Relaxed point defects in Mo2C (P-31m)

Each is one defect in a periodic cell, named by the atoms that it adds and removes. Nearby atoms may have rearranged, and its site needn't be the most stable one. Unless it was free, the lattice is the bulk crystal's, which may come from another functional.

W in place of one Mo atom (C24Mo47W), relaxed in r2SCAN:
72
Lattice="0 0 -9.5116 -5.2141 -9.031 0 -5.2141 9.031 0" pbc="T T T"
C -0.002 0 -9.507
Mo -3.478 -6.015 -8.33
Mo -6.084 -4.513 -8.33
Mo -3.474 -3.012 -8.329
Mo -6.077 -1.499 -8.331
Mo -0.871 -1.507 -8.325
W -8.687 0 -8.336
Mo -3.476 0 -8.328
Mo -6.077 1.499 -8.331
Mo -0.871 1.507 -8.325
Mo -3.474 3.012 -8.329
Mo -6.084 4.513 -8.33
Mo -3.478 6.015 -8.33
C -5.216 -6.017 -7.132
C -5.214 -3.01 -7.133
C -7.82 -1.501 -7.14
C -2.608 -1.505 -7.131
C -7.82 1.501 -7.14
C -2.608 1.505 -7.131
C -5.214 3.01 -7.133
C -5.216 6.017 -7.132
Mo -4.351 -7.538 -5.947
Mo -4.345 -4.514 -5.938
Mo -6.959 -3.006 -5.944
Mo -1.739 -3.012 -5.936
Mo -4.347 -1.504 -5.938
Mo -6.947 0 -5.935
Mo -1.741 0 -5.934
Mo -4.347 1.504 -5.938
Mo -6.959 3.006 -5.944
Mo -1.739 3.012 -5.936
Mo -4.345 4.514 -5.938
Mo -4.351 7.538 -5.947
C -7.821 -4.512 -4.758
C -5.214 0 -4.753
C 0.001 0 -4.752
C -7.821 4.512 -4.758
Mo -6.086 -4.515 -3.573
Mo -8.687 -3.011 -3.572
Mo -3.474 -3.014 -3.573
Mo -6.084 -1.503 -3.572
Mo -0.869 -1.505 -3.573
Mo -8.687 0 -3.574
Mo -3.477 0 -3.573
Mo -6.084 1.503 -3.572
Mo -0.869 1.505 -3.573
Mo -8.687 3.011 -3.572
Mo -3.474 3.014 -3.573
Mo -6.086 4.515 -3.573
C -5.213 -6.02 -2.38
C -5.213 -3.01 -2.379
C -7.82 -1.503 -2.375
C -2.606 -1.505 -2.378
C -7.82 1.503 -2.375
C -2.606 1.505 -2.378
C -5.213 3.01 -2.379
C -5.213 6.02 -2.38
Mo -4.343 -7.525 -1.18
Mo -4.343 -4.518 -1.183
Mo -6.951 -3.016 -1.185
Mo -1.741 -3.014 -1.185
Mo -4.342 -1.506 -1.183
Mo -6.966 0 -1.162
Mo -1.728 0 -1.181
Mo -4.342 1.506 -1.183
Mo -6.951 3.016 -1.185
Mo -1.741 3.014 -1.185
Mo -4.343 4.518 -1.183
Mo -4.343 7.525 -1.18
C -2.607 -4.515 0
C -5.207 0 -0.008
C -2.607 4.515 0

W in place of one C atom (C23Mo48W), relaxed in r2SCAN:
72
Lattice="0 0 -9.5116 -5.2141 -9.031 0 -5.2141 9.031 0" pbc="T T T"
Mo -3.458 -5.989 -8.312
Mo -6.11 -4.475 -8.297
Mo -3.498 -3.054 -8.297
Mo -1.046 -1.811 -8.335
Mo -6.034 -1.502 -8.297
Mo -8.336 0 -8.335
Mo -3.512 0 -8.312
Mo -6.034 1.502 -8.297
Mo -1.046 1.811 -8.335
Mo -3.498 3.054 -8.297
Mo -6.11 4.475 -8.297
Mo -3.458 5.989 -8.312
C -5.199 -5.989 -7.097
C -5.214 -3.01 -7.091
C -7.802 -1.534 -7.097
C -2.642 -1.507 -7.097
C -7.802 1.534 -7.097
C -2.642 1.507 -7.097
C -5.214 3.01 -7.091
C -5.199 5.989 -7.097
Mo -4.328 -7.497 -5.907
Mo -4.337 -4.515 -5.93
Mo -6.955 -3.018 -5.93
Mo -1.736 -3.007 -5.891
Mo -4.35 -1.498 -5.93
Mo -6.956 0 -5.891
Mo -1.772 0 -5.907
Mo -4.35 1.498 -5.93
Mo -6.955 3.018 -5.93
Mo -1.736 3.007 -5.891
Mo -4.337 4.515 -5.93
Mo -4.328 7.497 -5.907
C -2.607 -4.516 -4.756
C -5.214 0 -4.756
C 0 0 -4.756
C -2.607 4.516 -4.756
Mo -3.478 -6.024 -3.621
Mo -6.091 -4.515 -3.581
Mo -3.473 -3.018 -3.581
Mo -6.078 -1.498 -3.581
Mo -0.886 -1.534 -3.605
Mo -8.656 0 -3.605
Mo -3.472 0 -3.621
Mo -6.078 1.498 -3.581
Mo -0.886 1.534 -3.605
Mo -3.473 3.018 -3.581
Mo -6.091 4.515 -3.581
Mo -3.478 6.024 -3.621
C -5.229 -5.989 -2.415
C -5.214 -3.01 -2.42
C -7.786 -1.507 -2.415
C -2.626 -1.534 -2.415
C -7.786 1.507 -2.415
C -2.626 1.534 -2.415
C -5.214 3.01 -2.42
C -5.229 5.989 -2.415
Mo -4.168 -7.22 -1.177
Mo -4.318 -4.475 -1.214
Mo -6.93 -3.054 -1.214
Mo -1.756 -3.042 -1.199
Mo -4.394 -1.502 -1.214
Mo -6.916 0 -1.199
Mo -2.092 0 -1.177
Mo -4.394 1.502 -1.214
Mo -1.756 3.042 -1.199
Mo -6.93 3.054 -1.214
Mo -4.318 4.475 -1.214
Mo -4.168 7.22 -1.177
C -2.607 -4.516 0
C -5.214 0 0
W 0 0 0
C -2.607 4.516 0

Au in place of one Mo atom (AuC24Mo47), relaxed in r2SCAN:
72
Lattice="0 0 -9.5116 -5.2141 -9.031 0 -5.2141 9.031 0" pbc="T T T"
C -0.084 0 -9.509
C -5.215 0 -9.446
Au -8.521 0 -8.6
Mo -0.934 -1.548 -8.389
Mo -0.934 1.548 -8.389
Mo -6.103 -4.527 -8.319
Mo -8.667 -3.037 -8.294
Mo -3.465 -3.03 -8.316
Mo -6.095 -1.547 -8.306
Mo -3.475 0 -8.314
Mo -6.095 1.547 -8.306
Mo -8.667 3.037 -8.294
Mo -3.465 3.03 -8.316
Mo -6.103 4.527 -8.319
C -5.222 -6.064 -7.144
C -5.204 -3.021 -7.126
C -7.809 -1.561 -7.08
C -2.607 -1.498 -7.119
C -2.607 1.498 -7.119
C -7.809 1.561 -7.08
C -5.204 3.021 -7.126
C -5.222 6.064 -7.144
Mo -4.318 -4.529 -5.96
Mo -6.935 0 -5.956
Mo -4.318 4.529 -5.96
Mo -6.909 -3.036 -5.904
Mo -1.736 -2.998 -5.938
Mo -9.488 -1.572 -5.871
Mo -4.344 -1.505 -5.922
Mo -1.747 0 -5.911
Mo -4.344 1.505 -5.922
Mo -9.488 1.572 -5.871
Mo -6.909 3.036 -5.904
Mo -1.736 2.998 -5.938
C -10.403 0 -4.802
C -5.231 0 -4.759
C -2.611 -4.502 -4.745
C -2.611 4.502 -4.745
Mo -6.078 -7.532 -3.571
Mo -6.08 -4.525 -3.567
Mo -8.686 -3.01 -3.58
Mo -3.494 -3.007 -3.585
Mo -6.08 -1.509 -3.565
Mo -3.483 0 -3.584
Mo -6.08 1.509 -3.565
Mo -8.686 3.01 -3.58
Mo -3.494 3.007 -3.585
Mo -6.08 4.525 -3.567
Mo -6.078 7.532 -3.571
Mo -8.724 0 -3.537
C -5.22 -6.017 -2.369
C -5.225 -3.013 -2.372
C -7.835 -1.506 -2.357
C -2.628 -1.517 -2.402
C -7.835 1.506 -2.357
C -2.628 1.517 -2.402
C -5.225 3.013 -2.372
C -5.22 6.017 -2.369
Mo -6.796 0 -1.301
Mo -4.411 -7.55 -1.207
Mo -4.365 -4.507 -1.181
Mo -6.965 -2.991 -1.17
Mo -1.742 -2.996 -1.176
Mo -4.359 -1.501 -1.176
Mo -1.794 0 -1.23
Mo -4.359 1.501 -1.176
Mo -6.965 2.991 -1.17
Mo -1.742 2.996 -1.176
Mo -4.365 4.507 -1.181
Mo -4.411 7.55 -1.207
C -2.607 -4.512 -0.025
C -2.607 4.512 -0.025

Au in place of one C atom (AuC23Mo48), relaxed in r2SCAN:
72
Lattice="0 0 -9.5116 -5.2141 -9.031 0 -5.2141 9.031 0" pbc="T T T"
Mo -6.093 -4.177 -8.57
Mo -1.157 1.327 -8.57
Mo -8.392 2.85 -8.57
Mo -3.476 -2.995 -8.331
Mo -6.113 -1.461 -8.331
Mo -8.677 -0.007 -8.331
Mo -3.499 -0.048 -8.331
Mo -6.03 1.509 -8.331
Mo -3.489 3.003 -8.331
Mo -6.069 4.528 -8.346
Mo -3.494 6.027 -8.346
Mo -6.079 7.507 -8.346
Au -5.214 -6.021 -7.134
C -5.214 -2.933 -7.134
C -7.847 -1.52 -7.134
C -2.581 -1.52 -7.134
C -7.754 1.467 -7.134
C -2.674 1.467 -7.134
C -5.214 3.04 -7.134
C -5.214 6.021 -7.134
Mo -6.952 -2.995 -5.937
Mo -4.315 -1.461 -5.936
Mo -6.929 -0.048 -5.936
Mo -1.751 -0.007 -5.937
Mo -4.398 1.509 -5.936
Mo -6.939 3.003 -5.937
Mo -4.359 4.528 -5.921
Mo -6.934 6.027 -5.921
Mo -4.349 7.507 -5.921
Mo -4.335 -4.177 -5.697
Mo -9.271 1.327 -5.697
Mo -2.036 2.85 -5.697
C -7.828 -4.467 -4.728
C -5.214 0 -4.739
C -0.038 -0.03 -4.728
C -7.776 4.497 -4.728
Mo -6.06 -4.496 -3.58
Mo -6.094 -1.5 -3.579
Mo -3.475 -0.012 -3.579
Mo -6.074 1.512 -3.579
Mo -0.897 1.516 -3.58
Mo -8.685 2.981 -3.58
Mo -6.075 4.517 -3.558
Mo -3.481 6.027 -3.558
Mo -6.086 7.518 -3.558
Mo -3.461 -3.027 -3.509
Mo -8.712 -0.005 -3.509
Mo -3.469 3.031 -3.509
C -5.214 -6.021 -2.378
C -5.214 -2.984 -2.378
C -7.811 -1.499 -2.378
C -2.617 -1.499 -2.378
C -7.799 1.492 -2.378
C -2.63 1.492 -2.378
C -5.214 2.998 -2.378
C -5.214 6.021 -2.378
Mo -4.368 -4.496 -1.176
Mo -6.967 -3.027 -1.246
Mo -4.334 -1.5 -1.177
Mo -6.953 -0.012 -1.177
Mo -1.716 -0.005 -1.246
Mo -9.531 1.516 -1.176
Mo -4.355 1.512 -1.177
Mo -6.959 3.031 -1.246
Mo -1.743 2.981 -1.176
Mo -4.353 4.517 -1.197
Mo -6.947 6.027 -1.197
Mo -4.342 7.518 -1.197
C -2.601 -4.467 -0.028
C -10.39 -0.03 -0.028
C -5.214 0 -0.017
C -2.652 4.497 -0.028

V in place of one Mo atom (C24Mo47V), relaxed in r2SCAN:
72
Lattice="0 0 -9.5116 -5.2141 -9.031 0 -5.2141 9.031 0" pbc="T T T"
C -10.386 0 -9.463
Mo -3.481 -6.022 -8.334
Mo -6.089 -4.513 -8.327
Mo -3.473 -3.012 -8.328
Mo -6.091 -1.504 -8.335
Mo -0.875 -1.504 -8.326
V -8.671 0 -8.325
Mo -3.479 0 -8.327
Mo -6.091 1.504 -8.335
Mo -0.875 1.504 -8.326
Mo -3.473 3.012 -8.328
Mo -6.089 4.513 -8.327
Mo -3.481 6.022 -8.334
C -7.845 -1.476 -7.176
C -7.845 1.476 -7.176
C -5.216 -6.022 -7.135
C -5.219 -3.008 -7.132
C -2.609 -1.504 -7.127
C -2.609 1.504 -7.127
C -5.219 3.008 -7.132
C -5.216 6.022 -7.135
Mo -6.97 -2.993 -5.951
Mo -6.963 0 -5.956
Mo -6.97 2.993 -5.951
Mo -4.345 -4.517 -5.941
Mo -1.741 -3.013 -5.938
Mo -9.552 -1.501 -5.944
Mo -4.351 -1.503 -5.938
Mo -1.739 0 -5.931
Mo -9.552 1.501 -5.944
Mo -4.351 1.503 -5.938
Mo -1.741 3.013 -5.938
Mo -4.345 4.517 -5.941
C -7.821 -4.507 -4.761
C -10.419 0 -4.76
C -5.223 0 -4.758
C -7.821 4.507 -4.761
Mo -6.078 -7.528 -3.57
Mo -6.084 -4.517 -3.574
Mo -8.685 -3.008 -3.571
Mo -3.472 -3.012 -3.574
Mo -6.087 -1.504 -3.576
Mo -8.687 0 -3.572
Mo -3.478 0 -3.57
Mo -6.087 1.504 -3.576
Mo -8.685 3.008 -3.571
Mo -3.472 3.012 -3.574
Mo -6.084 4.517 -3.574
Mo -6.078 7.528 -3.57
C -5.21 -6.026 -2.373
C -5.214 -3.008 -2.381
C -7.822 -1.502 -2.37
C -2.601 -1.502 -2.376
C -7.822 1.502 -2.37
C -2.601 1.502 -2.376
C -5.214 3.008 -2.381
C -5.21 6.026 -2.373
Mo -4.341 -4.517 -1.187
Mo -6.949 -3.009 -1.181
Mo -1.738 -3.006 -1.18
Mo -9.555 -1.499 -1.159
Mo -4.34 -1.503 -1.183
Mo -6.956 0 -1.17
Mo -1.707 0 -1.174
Mo -9.555 1.499 -1.159
Mo -4.34 1.503 -1.183
Mo -6.949 3.009 -1.181
Mo -1.738 3.006 -1.18
Mo -4.341 4.517 -1.187
C -2.607 -4.515 -0.004
C -5.211 0 0
C -2.607 4.515 -0.004

V in place of one C atom (C23Mo48V), relaxed in r2SCAN:
72
Lattice="0 0 -9.5116 -5.2141 -9.031 0 -5.2141 9.031 0" pbc="T T T"
Mo -6.06 -4.328 -8.478
Mo -1.043 1.432 -8.478
Mo -8.539 2.897 -8.478
Mo -3.485 -3.022 -8.32
Mo -6.099 -1.448 -8.319
Mo -8.696 0.013 -8.32
Mo -3.517 -0.043 -8.319
Mo -6.025 1.491 -8.319
Mo -3.462 3.009 -8.32
Mo -6.07 4.519 -8.341
Mo -3.486 6.03 -8.341
Mo -6.086 7.513 -8.341
V -5.214 -6.021 -7.134
C -5.214 -2.935 -7.134
C -7.839 -1.516 -7.134
C -2.589 -1.516 -7.134
C -7.756 1.468 -7.134
C -2.672 1.468 -7.134
C -5.214 3.031 -7.134
C -5.214 6.021 -7.134
Mo -6.944 -3.022 -5.947
Mo -4.329 -1.448 -5.948
Mo -6.911 -0.043 -5.948
Mo -1.733 0.013 -5.947
Mo -4.403 1.491 -5.948
Mo -6.966 3.009 -5.947
Mo -4.358 4.519 -5.927
Mo -6.942 6.03 -5.927
Mo -4.342 7.513 -5.927
Mo -4.368 -4.328 -5.789
Mo -9.385 1.432 -5.789
Mo -1.889 2.897 -5.789
C -7.833 -4.485 -4.74
C -5.214 0 -4.719
C -0.021 -0.026 -4.74
C -7.788 4.51 -4.74
Mo -6.096 -4.501 -3.557
Mo -8.692 -3 -3.565
Mo -6.096 -1.513 -3.582
Mo -0.877 -1.512 -3.565
Mo -3.463 -0.007 -3.582
Mo -6.084 1.52 -3.582
Mo -0.875 1.486 -3.557
Mo -8.671 3.014 -3.557
Mo -6.074 4.512 -3.565
Mo -3.469 -3.012 -3.546
Mo -8.695 -0.005 -3.546
Mo -3.478 3.017 -3.546
C -5.214 -6.021 -2.378
C -5.214 -2.991 -2.378
C -7.816 -1.502 -2.378
C -2.613 -1.502 -2.378
C -7.804 1.495 -2.378
C -2.624 1.495 -2.378
C -5.214 3.004 -2.378
C -5.214 6.021 -2.378
Mo -4.332 -4.501 -1.199
Mo -6.959 -3.012 -1.21
Mo -1.736 -3 -1.191
Mo -9.551 -1.512 -1.191
Mo -4.333 -1.513 -1.174
Mo -6.965 -0.007 -1.174
Mo -1.734 -0.005 -1.21
Mo -9.553 1.486 -1.199
Mo -4.345 1.52 -1.174
Mo -6.95 3.017 -1.21
Mo -1.757 3.014 -1.199
Mo -4.355 4.512 -1.191
C -2.595 -4.485 -0.016
C -10.407 -0.026 -0.016
C -5.214 0 -0.037
C -2.64 4.51 -0.016

Ti in place of one Mo atom (C24Mo47Ti), relaxed in r2SCAN:
72
Lattice="0 0 -9.5116 -5.2141 -9.031 0 -5.2141 9.031 0" pbc="T T T"
C -5.209 0 -9.501
C -0.012 0 -9.505
Ti -8.673 0 -8.354
Mo -3.476 -6.004 -8.319
Mo -6.093 -4.518 -8.322
Mo -3.469 -3.013 -8.326
Mo -6.085 -1.519 -8.333
Mo -0.894 -1.518 -8.343
Mo -3.478 0 -8.323
Mo -6.085 1.519 -8.333
Mo -0.894 1.518 -8.343
Mo -3.469 3.013 -8.326
Mo -6.093 4.518 -8.322
Mo -3.476 6.004 -8.319
C -5.219 -6.03 -7.136
C -5.21 -3.014 -7.129
C -7.822 -1.508 -7.146
C -2.609 -1.504 -7.123
C -7.822 1.508 -7.146
C -2.609 1.504 -7.123
C -5.21 3.014 -7.129
C -5.219 6.03 -7.136
Mo -6.951 0 -5.954
Mo -4.339 -4.52 -5.943
Mo -6.958 -3.001 -5.944
Mo -1.739 -3.007 -5.933
Mo -9.539 -1.515 -5.931
Mo -4.347 -1.505 -5.932
Mo -1.739 0 -5.928
Mo -9.539 1.515 -5.931
Mo -4.347 1.505 -5.932
Mo -6.958 3.001 -5.944
Mo -1.739 3.007 -5.933
Mo -4.339 4.52 -5.943
C -7.819 -4.512 -4.756
C -10.415 0 -4.771
C -5.225 0 -4.756
C -7.819 4.512 -4.756
Mo -6.082 -4.518 -3.571
Mo -8.685 -3.008 -3.577
Mo -3.479 -3.013 -3.575
Mo -6.086 -1.506 -3.572
Mo -0.868 -1.502 -3.575
Mo -8.689 0 -3.572
Mo -3.479 0 -3.577
Mo -6.086 1.506 -3.572
Mo -0.868 1.502 -3.575
Mo -8.685 3.008 -3.577
Mo -3.479 3.013 -3.575
Mo -6.082 4.518 -3.571
C -5.211 -6.026 -2.377
C -5.217 -3.012 -2.375
C -7.824 -1.503 -2.369
C -2.609 -1.508 -2.384
C -7.824 1.503 -2.369
C -2.609 1.508 -2.384
C -5.217 3.012 -2.375
C -5.211 6.026 -2.377
Mo -4.352 -7.531 -1.177
Mo -4.345 -4.523 -1.184
Mo -6.949 -3.001 -1.173
Mo -1.74 -3.006 -1.182
Mo -4.343 -1.504 -1.182
Mo -6.934 0 -1.188
Mo -1.728 0 -1.19
Mo -4.343 1.504 -1.182
Mo -6.949 3.001 -1.173
Mo -1.74 3.006 -1.182
Mo -4.345 4.523 -1.184
Mo -4.352 7.531 -1.177
C -7.819 -4.518 -0.011
C -7.819 4.518 -0.011

Ti in place of one C atom (C23Mo48Ti), relaxed in r2SCAN:
72
Lattice="0 0 -9.5116 -5.2141 -9.031 0 -5.2141 9.031 0" pbc="T T T"
Mo -6.056 -4.292 -8.549
Mo -1.076 1.417 -8.549
Mo -8.51 2.875 -8.549
Mo -3.481 -3.044 -8.307
Mo -6.101 -1.449 -8.311
Mo -8.717 0.022 -8.307
Mo -3.515 -0.044 -8.311
Mo -6.026 1.493 -8.311
Mo -3.444 3.023 -8.307
Mo -6.065 4.521 -8.345
Mo -3.49 6.033 -8.345
Mo -6.087 7.507 -8.345
Ti -5.214 -6.021 -7.134
C -5.214 -2.949 -7.134
C -7.845 -1.519 -7.134
C -2.583 -1.519 -7.134
C -7.768 1.475 -7.134
C -2.66 1.475 -7.134
C -5.214 3.038 -7.134
C -5.214 6.021 -7.134
Mo -6.947 -3.044 -5.96
Mo -4.327 -1.449 -5.957
Mo -6.913 -0.044 -5.957
Mo -1.711 0.022 -5.96
Mo -4.403 1.493 -5.957
Mo -6.984 3.023 -5.96
Mo -4.363 4.521 -5.922
Mo -6.938 6.033 -5.922
Mo -4.341 7.507 -5.922
Mo -4.372 -4.292 -5.718
Mo -9.352 1.417 -5.718
Mo -1.918 2.875 -5.718
C -7.841 -4.474 -4.729
C -5.214 0 -4.733
C -0.026 -0.038 -4.729
C -7.775 4.512 -4.729
Mo -8.692 -2.998 -3.559
Mo -6.094 -1.506 -3.584
Mo -0.879 -1.513 -3.559
Mo -3.47 -0.008 -3.584
Mo -6.079 1.515 -3.584
Mo -6.071 4.511 -3.559
Mo -6.1 -4.499 -3.547
Mo -3.47 -3.011 -3.54
Mo -8.694 -0.004 -3.54
Mo -0.875 1.482 -3.547
Mo -8.667 3.017 -3.547
Mo -3.478 3.016 -3.54
C -5.214 -6.021 -2.378
C -5.214 -2.978 -2.378
C -7.811 -1.499 -2.378
C -2.617 -1.499 -2.378
C -7.793 1.489 -2.378
C -2.635 1.489 -2.378
C -5.214 2.999 -2.378
C -5.214 6.021 -2.378
Mo -4.328 -4.499 -1.209
Mo -6.958 -3.011 -1.216
Mo -1.736 -2.998 -1.197
Mo -9.549 -1.513 -1.197
Mo -4.334 -1.506 -1.172
Mo -6.959 -0.008 -1.172
Mo -1.734 -0.004 -1.216
Mo -9.553 1.482 -1.209
Mo -4.349 1.515 -1.172
Mo -6.95 3.016 -1.216
Mo -1.761 3.017 -1.209
Mo -4.357 4.511 -1.197
C -2.587 -4.474 -0.026
C -10.402 -0.038 -0.026
C -5.214 0 -0.022
C -2.653 4.512 -0.026

Ga in place of one Mo atom (C24GaMo47), relaxed in r2SCAN:
72
Lattice="0 0 -9.5116 -5.2141 -9.031 0 -5.2141 9.031 0" pbc="T T T"
C -5.196 0 -9.478
C -0.047 0 -9.489
Ga -8.517 0 -8.551
Mo -0.922 -1.53 -8.36
Mo -0.922 1.53 -8.36
Mo -3.467 -5.985 -8.304
Mo -6.1 -4.521 -8.32
Mo -3.465 -3.024 -8.315
Mo -6.097 -1.523 -8.315
Mo -3.47 0 -8.312
Mo -6.097 1.523 -8.315
Mo -3.465 3.024 -8.315
Mo -6.1 4.521 -8.32
Mo -3.467 5.985 -8.304
C -5.226 -6.045 -7.141
C -5.21 -3.016 -7.123
C -7.833 -1.507 -7.144
C -2.608 -1.502 -7.111
C -7.833 1.507 -7.144
C -2.608 1.502 -7.111
C -5.21 3.016 -7.123
C -5.226 6.045 -7.141
Mo -4.332 -4.528 -5.954
Mo -6.934 0 -5.953
Mo -4.332 4.528 -5.954
Mo -6.949 -3.003 -5.939
Mo -1.739 -3.008 -5.933
Mo -9.511 -1.523 -5.931
Mo -4.348 -1.505 -5.922
Mo -1.754 0 -5.904
Mo -9.511 1.523 -5.931
Mo -4.348 1.505 -5.922
Mo -6.949 3.003 -5.939
Mo -1.739 3.008 -5.933
C -7.822 -4.511 -4.753
C -10.405 0 -4.787
C -5.232 0 -4.752
C -7.822 4.511 -4.753
Mo -6.078 -7.529 -3.575
Mo -6.08 -4.524 -3.568
Mo -8.686 -3.012 -3.58
Mo -3.487 -3.017 -3.579
Mo -6.085 -1.506 -3.56
Mo -8.696 0 -3.565
Mo -3.481 0 -3.577
Mo -6.085 1.506 -3.56
Mo -8.686 3.012 -3.58
Mo -3.487 3.017 -3.579
Mo -6.08 4.524 -3.568
Mo -6.078 7.529 -3.575
C -5.21 -6.035 -2.365
C -5.221 -3.014 -2.372
C -7.831 -1.501 -2.362
C -2.617 -1.514 -2.393
C -7.831 1.501 -2.362
C -2.617 1.514 -2.393
C -5.221 3.014 -2.372
C -5.21 6.035 -2.365
Mo -4.368 -7.547 -1.17
Mo -4.355 -4.522 -1.18
Mo -6.955 -3 -1.171
Mo -1.74 -2.998 -1.177
Mo -4.353 -1.501 -1.179
Mo -6.903 0 -1.207
Mo -1.75 0 -1.211
Mo -4.353 1.501 -1.179
Mo -6.955 3 -1.171
Mo -1.74 2.998 -1.177
Mo -4.355 4.522 -1.18
Mo -4.368 7.547 -1.17
C -2.605 -4.508 -0.022
C -2.605 4.508 -0.022

Ga in place of one C atom (C23GaMo48), relaxed in r2SCAN:
72
Lattice="0 0 -9.5116 -5.2141 -9.031 0 -5.2141 9.031 0" pbc="T T T"
Mo -6.11 -4.295 -8.48
Mo -1.046 1.371 -8.48
Mo -8.486 2.924 -8.48
Mo -3.475 -3.013 -8.323
Mo -6.102 -1.471 -8.329
Mo -8.693 0 -8.323
Mo -3.496 -0.033 -8.329
Mo -6.044 1.505 -8.329
Mo -3.474 3.013 -8.323
Mo -6.076 4.524 -8.336
Mo -3.487 6.023 -8.336
Mo -6.079 7.516 -8.336
Ga -5.214 -6.021 -7.134
C -5.214 -2.951 -7.134
C -7.839 -1.515 -7.134
C -2.59 -1.515 -7.134
C -7.77 1.476 -7.134
C -2.658 1.476 -7.134
C -5.214 3.031 -7.134
C -5.214 6.021 -7.134
Mo -6.954 -3.013 -5.945
Mo -4.326 -1.471 -5.938
Mo -6.932 -0.033 -5.938
Mo -1.735 0 -5.945
Mo -4.384 1.505 -5.938
Mo -6.954 3.013 -5.945
Mo -4.352 4.524 -5.932
Mo -6.941 6.023 -5.932
Mo -4.349 7.516 -5.932
Mo -4.318 -4.295 -5.787
Mo -9.382 1.371 -5.787
Mo -1.942 2.924 -5.787
C -7.835 -4.476 -4.728
C -5.214 0 -4.745
C -0.027 -0.032 -4.728
C -7.78 4.508 -4.728
Mo -6.078 -4.496 -3.568
Mo -6.093 -1.496 -3.576
Mo -0.87 -1.507 -3.557
Mo -3.479 -0.013 -3.576
Mo -6.07 1.509 -3.576
Mo -0.888 1.5 -3.568
Mo -8.676 2.997 -3.568
Mo -6.081 4.515 -3.557
Mo -3.477 6.023 -3.557
Mo -3.475 -3.015 -3.543
Mo -8.695 0.002 -3.543
Mo -3.472 3.013 -3.543
C -5.214 -6.021 -2.378
C -5.214 -2.988 -2.378
C -7.816 -1.502 -2.378
C -2.613 -1.502 -2.378
C -7.802 1.494 -2.378
C -2.626 1.494 -2.378
C -5.214 3.004 -2.378
C -5.214 6.021 -2.378
Mo -4.35 -4.496 -1.188
Mo -6.953 -3.015 -1.213
Mo -1.737 -3.008 -1.199
Mo -4.335 -1.496 -1.18
Mo -6.949 -0.013 -1.18
Mo -1.733 0.002 -1.213
Mo -9.54 1.5 -1.188
Mo -4.358 1.509 -1.18
Mo -6.956 3.013 -1.213
Mo -1.752 2.997 -1.188
Mo -4.347 4.515 -1.199
Mo -4.344 7.524 -1.199
C -2.593 -4.476 -0.028
C -10.401 -0.032 -0.028
C -5.214 0 -0.01
C -2.648 4.508 -0.028
